Relaxed structures from a DFT study of these cases:
- tetrakis(dimethylamido)hafnium adsorbed on a full inhibitor layer of benzenethiol (bound by PhSH → C6H5* + S* + ½ H2; 1.9 per nm²) on bare Ru(0001)
- the reaction Hf(NMe2)4 → C8H23HfN4* + H* (by C-H scission; Hf(NMe2)4 = tetrakis(dimethylamido)hafnium) at a full inhibitor layer of benzenethiol (bound by PhSH → C6H5* + S* + ½ H2; 1.9 per nm²) on bare Ru(0001)
- the reaction [S]* + Hf(NMe2)4 → NMe2* + [S]Hf(NMe2)3* (Hf(NMe2)4 = tetrakis(dimethylamido)hafnium) at a full inhibitor layer of benzenethiol (bound by PhSH → C6H5* + S* + ½ H2; 1.9 per nm²) on bare Ru(0001)
- the reaction Hf(NMe2)4 → Hf(NMe2)3* + NMe2* (Hf(NMe2)4 = tetrakis(dimethylamido)hafnium) at a full inhibitor layer of benzenethiol (bound by PhSH → C6H5* + S* + ½ H2; 1.9 per nm²) on bare Ru(0001)
- tetrakis(dimethylamido)hafnium adsorbed on a full inhibitor layer of benzenethiol (bound by PhSH → C6H5* + S* + ½ H2; 1.9 per nm²), less one molecule per cell, on bare Ru(0001)
- the reaction Hf(NMe2)4 → C8H23HfN4* + H* (by C-H scission; Hf(NMe2)4 = tetrakis(dimethylamido)hafnium) at a full inhibitor layer of benzenethiol (bound by PhSH → C6H5* + S* + ½ H2; 1.9 per nm²), less one molecule per cell, on bare Ru(0001)

They can include metastable forms and reference structures, such as a clean host or a free molecule. Learned potentials proposed many of the starting structures, and made any amorphous part.

A slab (C20H34HfN4Ru100S2), relaxed in r2SCAN+rVV10 with the first 50 atoms held:
161
Lattice="13.485 0 0 -6.7425 11.6784 0 0 0 27.5" pbc="T T F"
Ru 0 1.557 6
Ru 2.697 1.557 6
Ru 5.394 1.557 6
Ru 8.091 1.557 6
Ru 10.788 1.557 6
Ru -1.349 3.893 6
Ru 1.348 3.893 6
Ru 4.045 3.893 6
Ru 6.742 3.893 6
Ru 9.439 3.893 6
Ru -2.697 6.229 6
Ru 0 6.229 6
Ru 2.697 6.229 6
Ru 5.394 6.229 6
Ru 8.091 6.229 6
Ru -4.046 8.564 6
Ru -1.349 8.564 6
Ru 1.348 8.564 6
Ru 4.045 8.564 6
Ru 6.742 8.564 6
Ru -5.394 10.9 6
Ru -2.697 10.9 6
Ru 0 10.9 6
Ru 2.697 10.9 6
Ru 5.394 10.9 6
Ru 1.348 0.779 8.126
Ru 4.045 0.779 8.126
Ru 6.742 0.779 8.126
Ru 9.439 0.779 8.126
Ru 12.136 0.779 8.126
Ru 0 3.114 8.126
Ru 2.697 3.114 8.126
Ru 5.394 3.114 8.126
Ru 8.091 3.114 8.126
Ru 10.788 3.114 8.126
Ru -1.349 5.45 8.126
Ru 1.348 5.45 8.126
Ru 4.045 5.45 8.126
Ru 6.742 5.45 8.126
Ru 9.439 5.45 8.126
Ru -2.697 7.786 8.126
Ru 0 7.786 8.126
Ru 2.697 7.786 8.126
Ru 5.394 7.786 8.126
Ru 8.091 7.786 8.126
Ru -4.046 10.121 8.126
Ru -1.349 10.121 8.126
Ru 1.348 10.121 8.126
Ru 4.045 10.121 8.126
Ru 6.742 10.121 8.126
Ru 10.786 1.542 10.222
Ru -0.004 1.567 10.238
Ru 2.699 1.56 10.224
Ru 5.397 1.572 10.245
Ru 6.74 3.897 10.24
Ru 9.426 3.893 10.244
Ru -2.705 6.226 10.247
Ru 0.013 6.231 10.229
Ru 8.087 6.227 10.249
Ru -4.045 8.558 10.23
Ru -1.341 8.573 10.233
Ru 1.345 8.564 10.248
Ru -0.002 10.895 10.249
Ru 5.388 10.893 10.25
Ru 8.098 1.557 10.259
Ru -1.349 3.902 10.255
Ru 1.354 3.893 10.252
Ru 4.051 3.89 10.256
Ru 2.691 6.23 10.259
Ru 5.394 6.23 10.258
Ru 4.047 8.574 10.255
Ru 6.736 8.57 10.257
Ru -5.383 10.896 10.256
Ru -2.706 10.895 10.255
Ru 2.706 10.894 10.258
Ru 6.766 0.741 12.297
Ru 1.288 0.788 12.327
Ru 4.088 0.78 12.324
Ru 9.411 0.755 12.349
Ru 12.128 0.764 12.296
Ru 0.006 3.116 12.275
Ru 5.412 3.131 12.337
Ru 8.097 3.131 12.329
Ru 10.779 3.093 12.295
Ru -1.324 5.412 12.332
Ru 1.38 5.437 12.295
Ru 4.009 5.468 12.287
Ru 2.701 7.765 12.3
Ru 5.416 7.753 12.289
Ru 8.056 7.827 12.282
Ru -1.311 10.122 12.285
Ru 1.32 10.148 12.273
Ru 6.735 10.102 12.279
Ru 2.704 3.113 12.357
Ru 9.441 5.441 12.369
Ru 6.755 5.514 12.36
Ru -0.009 7.776 12.351
Ru -2.733 7.859 12.353
Ru -4.087 10.14 12.384
Ru 4.047 10.07 12.418
S 10.81 1.555 14.043
C -2.953 6.066 13.992
C -4.117 11.404 14.025
S 6.765 3.954 14.052
H 3.029 7.785 14.261
C 1.38 0.395 14.397
C 3.846 0.424 14.425
C -1.726 5.393 14.42
C -3.082 7.457 14.411
C 1.365 1.823 14.475
C 2.598 2.58 14.523
C -0.542 6.175 14.533
C -0.581 7.617 14.492
C -1.896 8.24 14.503
H 7.096 0.989 14.555
C 3.822 1.835 14.596
H 5.401 8.106 14.624
N 3.964 9.695 14.641
H 1.916 9.175 14.659
H -6.23 11.513 14.728
H 0.441 2.316 14.778
H -1.751 4.372 14.784
H -4.035 7.852 14.751
H -2.038 11.541 14.78
H 0.376 5.701 14.877
C 2.893 8.734 14.873
H -1.974 9.265 14.859
H 6.065 9.718 14.938
H 4.708 2.34 14.961
H 2.578 3.567 14.975
H 0.214 8.142 15.011
C 5.202 9.074 15.129
H 0.595 11.002 15.098
C 7.31 0.356 15.464
H 2.899 8.351 15.903
Hf 3.564 11.405 16.028
H 6.439 0.465 16.131
N 8.522 0.726 16.116
H 8.478 2.851 16.064
H 5.138 8.848 16.205
H 11.197 2.545 16.644
C 8.441 2.015 16.776
H -0.534 2.456 16.799
N 11.965 0.59 16.863
H 0.568 0.445 17.082
C 12.006 2.013 17.147
H 6.465 10.579 17.128
H 1.003 10.17 17.157
H 7.506 2.102 17.345
C 6.393 11.626 17.427
H 9.26 2.134 17.49
N 3.072 10.127 17.576
H 1.583 8.638 17.832
C 1.705 9.734 17.865
H 11.933 2.217 18.226
H 4.987 9.788 18.394
H 3.897 8.396 18.481
C 3.949 9.496 18.54
H 6.396 11.665 18.527
H 1.404 10.056 18.873
H 3.671 9.77 19.569

A slab (C20H34HfN4Ru100S2), relaxed in r2SCAN+rVV10 with the first 50 atoms held:
161
Lattice="13.485 0 0 -6.7425 11.6784 0 0 0 27.5" pbc="T T F"
Ru 0 1.557 6
Ru 2.697 1.557 6
Ru 5.394 1.557 6
Ru 8.091 1.557 6
Ru 10.788 1.557 6
Ru -1.349 3.893 6
Ru 1.348 3.893 6
Ru 4.045 3.893 6
Ru 6.742 3.893 6
Ru 9.439 3.893 6
Ru -2.697 6.229 6
Ru 0 6.229 6
Ru 2.697 6.229 6
Ru 5.394 6.229 6
Ru 8.091 6.229 6
Ru -4.046 8.564 6
Ru -1.349 8.564 6
Ru 1.348 8.564 6
Ru 4.045 8.564 6
Ru 6.742 8.564 6
Ru -5.394 10.9 6
Ru -2.697 10.9 6
Ru 0 10.9 6
Ru 2.697 10.9 6
Ru 5.394 10.9 6
Ru 1.348 0.779 8.126
Ru 4.045 0.779 8.126
Ru 6.742 0.779 8.126
Ru 9.439 0.779 8.126
Ru 12.136 0.779 8.126
Ru 0 3.114 8.126
Ru 2.697 3.114 8.126
Ru 5.394 3.114 8.126
Ru 8.091 3.114 8.126
Ru 10.788 3.114 8.126
Ru -1.349 5.45 8.126
Ru 1.348 5.45 8.126
Ru 4.045 5.45 8.126
Ru 6.742 5.45 8.126
Ru 9.439 5.45 8.126
Ru -2.697 7.786 8.126
Ru 0 7.786 8.126
Ru 2.697 7.786 8.126
Ru 5.394 7.786 8.126
Ru 8.091 7.786 8.126
Ru -4.046 10.121 8.126
Ru -1.349 10.121 8.126
Ru 1.348 10.121 8.126
Ru 4.045 10.121 8.126
Ru 6.742 10.121 8.126
Ru 10.786 1.542 10.226
Ru -0.005 1.568 10.237
Ru 2.7 1.561 10.221
Ru 5.397 1.572 10.243
Ru 1.352 3.894 10.249
Ru 6.742 3.896 10.238
Ru 9.428 3.89 10.249
Ru -2.705 6.226 10.248
Ru 0.013 6.231 10.23
Ru 8.088 6.228 10.248
Ru -4.045 8.558 10.229
Ru -1.341 8.572 10.233
Ru 1.346 8.564 10.25
Ru -0.002 10.894 10.25
Ru 8.099 1.557 10.262
Ru -1.351 3.901 10.259
Ru 4.051 3.89 10.257
Ru 2.689 6.229 10.258
Ru 5.392 6.232 10.254
Ru 4.048 8.575 10.254
Ru 6.736 8.57 10.257
Ru -5.383 10.896 10.255
Ru -2.706 10.894 10.252
Ru 2.703 10.896 10.258
Ru 5.387 10.895 10.251
Ru 6.764 0.745 12.298
Ru 1.294 0.789 12.312
Ru 4.093 0.781 12.325
Ru 12.129 0.763 12.301
Ru 0.005 3.119 12.276
Ru 5.41 3.133 12.333
Ru 8.097 3.132 12.333
Ru 10.78 3.082 12.307
Ru -1.324 5.411 12.335
Ru 1.379 5.437 12.294
Ru 4.01 5.468 12.284
Ru 2.706 7.768 12.304
Ru 5.421 7.756 12.286
Ru 8.057 7.828 12.282
Ru -1.313 10.118 12.281
Ru 1.316 10.147 12.274
Ru 6.735 10.102 12.279
Ru 9.41 0.751 12.361
Ru 2.708 3.114 12.352
Ru 9.44 5.44 12.368
Ru 6.752 5.522 12.353
Ru -0.011 7.775 12.352
Ru -2.733 7.859 12.356
Ru -4.087 10.138 12.379
Ru 4.041 10.078 12.409
S 6.758 3.974 14.042
C -2.958 6.059 13.993
C -4.088 11.407 14.011
S 10.817 1.522 14.073
H 3.184 7.759 14.204
C 1.429 0.428 14.382
C 3.886 0.393 14.421
C -1.733 5.386 14.423
C -3.091 7.45 14.411
H 6.847 1.038 14.48
C 1.446 1.857 14.468
C 2.693 2.579 14.517
C -0.55 6.171 14.538
C -0.59 7.612 14.492
C -1.906 8.234 14.502
C 3.899 1.802 14.59
H 1.937 9.042 14.619
N 3.929 9.747 14.617
H 5.533 8.33 14.679
H -6.172 11.547 14.73
H 0.542 2.38 14.776
H -1.759 4.365 14.786
H -4.044 7.841 14.755
C 2.951 8.69 14.828
H -2.014 11.481 14.756
H 0.368 5.697 14.883
H -1.986 9.257 14.863
H 4.795 2.287 14.957
H 2.699 3.567 14.968
H 0.202 8.138 15.015
H 5.999 10.011 14.973
H 0.31 11.051 15.06
C 5.211 9.276 15.158
C 7.043 0.413 15.405
H 12.837 0.974 15.837
H 2.979 8.284 15.847
Hf 3.26 11.427 16.001
H 6.17 0.559 16.06
N 8.25 0.774 16.054
H 7.99 2.872 16.095
H 5.147 9.079 16.237
C 8.159 2.031 16.777
C 12.639 1.155 16.89
H -0.784 2.243 17.056
H 0.635 10.137 17.079
N 11.343 0.633 17.249
H 9.085 2.227 17.32
H -0.037 0.688 17.474
H 7.332 2.01 17.502
H 1.25 8.525 17.489
N 2.704 10.073 17.461
C 1.357 9.604 17.699
H 3.682 8.312 18.148
H 4.629 9.81 18.264
C 3.623 9.395 18.351
C 11.048 0.902 18.643
H 1.063 9.748 18.75
H 11.044 1.984 18.846
H 10.072 0.501 18.919
H 11.802 0.453 19.307
H 3.306 9.499 19.4

A slab (C20H34HfN4Ru100S2), relaxed in r2SCAN+rVV10 with the first 50 atoms held:
161
Lattice="13.485 0 0 -6.7425 11.6784 0 0 0 27.5" pbc="T T F"
Ru 0 1.557 6
Ru 2.697 1.557 6
Ru 5.394 1.557 6
Ru 8.091 1.557 6
Ru 10.788 1.557 6
Ru -1.349 3.893 6
Ru 1.348 3.893 6
Ru 4.045 3.893 6
Ru 6.742 3.893 6
Ru 9.439 3.893 6
Ru -2.697 6.229 6
Ru 0 6.229 6
Ru 2.697 6.229 6
Ru 5.394 6.229 6
Ru 8.091 6.229 6
Ru -4.046 8.564 6
Ru -1.349 8.564 6
Ru 1.348 8.564 6
Ru 4.045 8.564 6
Ru 6.742 8.564 6
Ru -5.394 10.9 6
Ru -2.697 10.9 6
Ru 0 10.9 6
Ru 2.697 10.9 6
Ru 5.394 10.9 6
Ru 1.348 0.779 8.126
Ru 4.045 0.779 8.126
Ru 6.742 0.779 8.126
Ru 9.439 0.779 8.126
Ru 12.136 0.779 8.126
Ru 0 3.114 8.126
Ru 2.697 3.114 8.126
Ru 5.394 3.114 8.126
Ru 8.091 3.114 8.126
Ru 10.788 3.114 8.126
Ru -1.349 5.45 8.126
Ru 1.348 5.45 8.126
Ru 4.045 5.45 8.126
Ru 6.742 5.45 8.126
Ru 9.439 5.45 8.126
Ru -2.697 7.786 8.126
Ru 0 7.786 8.126
Ru 2.697 7.786 8.126
Ru 5.394 7.786 8.126
Ru 8.091 7.786 8.126
Ru -4.046 10.121 8.126
Ru -1.349 10.121 8.126
Ru 1.348 10.121 8.126
Ru 4.045 10.121 8.126
Ru 6.742 10.121 8.126
Ru 10.788 1.541 10.229
Ru 0.001 1.554 10.25
Ru 8.094 1.554 10.247
Ru -1.348 3.9 10.249
Ru 1.352 3.889 10.246
Ru 6.738 3.895 10.236
Ru 9.435 3.893 10.24
Ru -2.706 6.223 10.245
Ru 0.011 6.231 10.227
Ru 8.084 6.218 10.24
Ru 4.027 8.547 10.242
Ru -4.053 8.555 10.237
Ru -1.346 8.572 10.226
Ru 1.349 8.559 10.247
Ru -2.703 10.896 10.246
Ru -0.006 10.898 10.247
Ru 5.406 10.899 10.235
Ru 2.697 1.56 10.252
Ru 5.397 1.568 10.252
Ru 4.042 3.881 10.257
Ru 2.696 6.242 10.252
Ru 5.393 6.216 10.256
Ru 6.735 8.565 10.258
Ru -5.383 10.895 10.25
Ru 2.691 10.903 10.265
Ru 1.33 0.812 12.335
Ru 4.074 0.799 12.331
Ru 6.765 0.752 12.274
Ru 9.421 0.783 12.336
Ru 12.151 0.787 12.32
Ru 0.033 3.118 12.275
Ru 2.685 3.142 12.297
Ru 5.374 3.108 12.337
Ru 8.098 3.116 12.325
Ru 10.783 3.09 12.303
Ru -1.322 5.406 12.333
Ru 1.384 5.427 12.298
Ru 3.999 5.461 12.293
Ru 6.767 5.472 12.337
Ru -2.719 7.837 12.348
Ru 0.002 7.769 12.337
Ru 2.676 7.767 12.308
Ru 8.068 7.772 12.288
Ru -1.331 10.119 12.271
Ru 1.343 10.135 12.314
Ru 4.06 10.1 12.308
Ru 9.448 5.438 12.374
Ru 5.362 7.75 12.363
Ru 6.648 10.098 12.354
Ru -4.026 10.181 12.382
H -5.396 9.405 13.293
S 6.746 3.874 14.043
C -2.925 6.037 14.004
S 10.809 1.551 14.062
C -3.922 11.399 14.055
C 5.502 9.688 14.162
H 4.42 10.114 14.211
H 1.959 10.595 14.237
C -1.717 5.33 14.419
C -2.999 7.433 14.421
N 5.444 8.265 14.439
C -0.507 6.081 14.497
C -0.504 7.522 14.483
C -1.792 8.175 14.523
H -1.764 11.35 14.491
H -6.067 11.486 14.482
C 4.052 0.234 14.599
C 1.628 0.312 14.606
H 7.512 7.821 14.582
H -1.76 4.305 14.767
H 0.413 5.582 14.795
H 4.638 5.603 14.81
H -3.925 7.859 14.786
H 3.444 4.315 14.885
H 0.353 8.021 14.929
H -1.846 9.2 14.882
H 0.317 10.23 14.919
H 5.962 10.266 14.977
C 6.59 7.778 15.19
C 1.383 10.377 15.166
Hf 3.474 7.943 15.405
C 4.07 1.314 15.498
C 1.675 1.392 15.494
C 3.9 5.124 15.478
H 6.451 6.732 15.468
H 1.454 11.32 15.732
H 5.026 1.662 15.876
H 0.74 1.797 15.87
C 2.891 1.907 15.926
N 2.926 6.08 15.942
N 1.955 9.261 15.857
H 6.746 8.381 16.091
H 4.477 4.661 16.297
H 1.471 4.643 16.446
H 2.92 2.73 16.628
C 1.989 5.513 16.877
H 4.183 10.429 16.949
H 0.27 8.946 17.108
H 1.23 6.244 17.161
N 4.388 8.349 17.2
C 1.35 9.151 17.178
C 4.653 9.708 17.623
H 5.733 9.932 17.655
H 1.47 10.085 17.746
H 2.492 5.166 17.793
H 4.727 6.378 17.834
H 1.815 8.352 17.756
C 4.93 7.403 18.146
H 6.022 7.508 18.259
H 4.263 9.894 18.636
H 4.496 7.545 19.149

A slab (C20H34HfN4Ru100S2), relaxed in r2SCAN+rVV10 with the first 50 atoms held:
161
Lattice="13.485 0 0 -6.7425 11.6784 0 0 0 27.5" pbc="T T F"
Ru 0 1.557 6
Ru 2.697 1.557 6
Ru 5.394 1.557 6
Ru 8.091 1.557 6
Ru 10.788 1.557 6
Ru -1.349 3.893 6
Ru 1.348 3.893 6
Ru 4.045 3.893 6
Ru 6.742 3.893 6
Ru 9.439 3.893 6
Ru -2.697 6.229 6
Ru 0 6.229 6
Ru 2.697 6.229 6
Ru 5.394 6.229 6
Ru 8.091 6.229 6
Ru -4.046 8.564 6
Ru -1.349 8.564 6
Ru 1.348 8.564 6
Ru 4.045 8.564 6
Ru 6.742 8.564 6
Ru -5.394 10.9 6
Ru -2.697 10.9 6
Ru 0 10.9 6
Ru 2.697 10.9 6
Ru 5.394 10.9 6
Ru 1.348 0.779 8.126
Ru 4.045 0.779 8.126
Ru 6.742 0.779 8.126
Ru 9.439 0.779 8.126
Ru 12.136 0.779 8.126
Ru 0 3.114 8.126
Ru 2.697 3.114 8.126
Ru 5.394 3.114 8.126
Ru 8.091 3.114 8.126
Ru 10.788 3.114 8.126
Ru -1.349 5.45 8.126
Ru 1.348 5.45 8.126
Ru 4.045 5.45 8.126
Ru 6.742 5.45 8.126
Ru 9.439 5.45 8.126
Ru -2.697 7.786 8.126
Ru 0 7.786 8.126
Ru 2.697 7.786 8.126
Ru 5.394 7.786 8.126
Ru 8.091 7.786 8.126
Ru -4.046 10.121 8.126
Ru -1.349 10.121 8.126
Ru 1.348 10.121 8.126
Ru 4.045 10.121 8.126
Ru 6.742 10.121 8.126
Ru 10.781 1.543 10.225
Ru -0.004 1.56 10.234
Ru 2.693 1.561 10.219
Ru 5.397 1.573 10.239
Ru 8.095 1.553 10.243
Ru 6.741 3.897 10.243
Ru 9.436 3.894 10.24
Ru -2.705 6.225 10.247
Ru 0.013 6.232 10.235
Ru 8.084 6.222 10.24
Ru 4.028 8.547 10.245
Ru -4.053 8.56 10.241
Ru -1.342 8.573 10.229
Ru 1.349 8.559 10.25
Ru -5.377 10.891 10.247
Ru -0.007 10.897 10.246
Ru 5.407 10.894 10.231
Ru -1.349 3.903 10.259
Ru 1.352 3.888 10.251
Ru 4.047 3.884 10.259
Ru 2.698 6.239 10.251
Ru 5.389 6.217 10.26
Ru 6.733 8.567 10.264
Ru -2.705 10.892 10.251
Ru 2.69 10.902 10.264
Ru 6.761 0.747 12.271
Ru 1.283 0.79 12.339
Ru 4.086 0.779 12.301
Ru 9.42 0.784 12.331
Ru 12.123 0.784 12.299
Ru 0.005 3.106 12.273
Ru 2.697 3.111 12.347
Ru 5.42 3.13 12.338
Ru 8.104 3.119 12.32
Ru 10.781 3.079 12.304
Ru -1.322 5.403 12.347
Ru 1.386 5.454 12.298
Ru 3.993 5.477 12.298
Ru 6.771 5.48 12.337
Ru -2.717 7.839 12.338
Ru 0.002 7.765 12.337
Ru 2.684 7.76 12.314
Ru 8.072 7.781 12.289
Ru -1.327 10.128 12.28
Ru 1.34 10.136 12.315
Ru 4.06 10.098 12.305
Ru 9.452 5.442 12.371
Ru 5.359 7.74 12.377
Ru 6.646 10.104 12.351
Ru -4.018 10.166 12.425
H -5.402 9.407 13.303
C -2.912 6.025 14.002
C -4.017 11.5 14.017
S 10.803 1.538 14.07
S 6.809 3.92 14.051
C 5.498 9.701 14.144
H 4.405 10.106 14.197
H 1.977 10.563 14.19
C 1.452 0.415 14.418
C 3.913 0.575 14.412
C -1.726 5.292 14.435
C -2.958 7.427 14.414
C 1.352 1.833 14.499
C 2.539 2.654 14.515
C -0.5 6.012 14.511
C -0.463 7.456 14.484
C -1.733 8.14 14.52
N 5.474 8.285 14.455
C 3.802 1.99 14.571
H 7.558 7.918 14.594
H 4.794 0.069 14.796
H 0.411 2.272 14.831
H -1.798 4.265 14.774
H 0.406 5.494 14.829
H -3.87 7.867 14.794
H 0.302 10.149 14.786
H -6.097 11.472 14.78
H 4.668 2.54 14.916
H 2.458 3.66 14.912
H 0.407 7.94 14.924
H -1.763 9.171 14.867
H 5.945 10.307 14.943
C 1.353 10.316 15.083
C 6.643 7.856 15.21
H 4.966 5.523 15.282
H 6.545 6.816 15.518
Hf 3.55 7.983 15.479
H 1.372 11.258 15.656
N 1.925 9.216 15.795
H 4.013 4.216 15.951
C 4.324 5.249 16.127
H 6.781 8.491 16.093
N 3.18 6.14 16.219
H 4.078 10.718 16.612
H 1.88 4.635 16.921
H 4.939 5.242 17.04
H 1.298 6.291 17.135
H 0.251 8.901 17.063
C 1.326 9.133 17.121
C 2.19 5.663 17.158
N 4.422 8.717 17.19
C 4.567 10.143 17.403
H 5.625 10.454 17.436
H 1.807 8.363 17.725
H 1.431 10.086 17.659
H 2.574 5.65 18.19
H 4.807 6.91 18.187
C 4.962 7.982 18.308
H 6.044 8.152 18.438
H 4.119 10.448 18.362
H 4.482 8.285 19.252
